Relaxed crystal structures

K2MgI4 (Cmmm), relaxed in r2SCAN+rVV10:
{"group": "Cmmm", "cell": {"a": 10.353, "b": 13.638, "c": 4.44}, "sites": [["K", "4e", 0.25, 0.25, 0], ["Mg", "2c", 0.5, 0, 0.5], ["I", "4g", 0.3043, 0, 0], ["I", "4j", 0, 0.2844, 0.5]]}

MgI2 (Pnnm), relaxed in r2SCAN+rVV10:
{"group": "Pnnm", "cell": {"a": 6.698, "b": 7.175, "c": 4.214}, "sites": [["Mg", "2a", 0, 0, 0], ["I", "4g", 0.262, 0.3413, 0]]}

MgI2 (I-42d), relaxed in r2SCAN+rVV10:
{"group": "I-42d", "cell": {"a": 6.289, "c": 12.17}, "sites": [["Mg", "4a", 0, 0, 0], ["I", "8d", 0.2618, 0.25, 0.125]]}

KMgI3 (P63/mmc), relaxed in r2SCAN+rVV10:
{"group": "P6_3/mmc", "cell": {"a": 8.032, "c": 6.904}, "sites": [["K", "2d", "1/3", "2/3", 0.75], ["Mg", "2a", 0, 0, 0], ["I", "6h", 0.1675, 0.335, 0.25]]}

KMgI3 (P63/m), relaxed in r2SCAN+rVV10:
{"group": "P6_3/m", "cell": {"a": 8.026, "c": 6.868}, "sites": [["K", "2c", "1/3", "2/3", 0.25], ["Mg", "2b", 0, 0, 0], ["I", "6h", 0.3311, 0.1025, 0.25]]}

KMgI3 (R-3), relaxed in r2SCAN+rVV10:
{"group": "R-3", "cell": {"a": 7.64, "c": 23.294}, "sites": [["K", "6c", 0, 0, 0.3464], ["Mg", "6c", 0, 0, 0.1652], ["I", "18f", 0.3316, 0.0332, 0.2379]]}
